Relaxed crystal structures

MnBi (P4/mmm), relaxed in r2SCAN:
{"group": "P4/mmm", "cell": {"a": 3.771, "c": 3.263}, "sites": [["Mn", "1a", 0, 0, 0], ["Bi", "1d", 0.5, 0.5, 0.5]]}

VAu (P4/mmm), relaxed in r2SCAN:
{"group": "P4/mmm", "cell": {"a": 2.808, "c": 4.056}, "sites": [["V", "1a", 0, 0, 0], ["Au", "1d", 0.5, 0.5, 0.5]]}
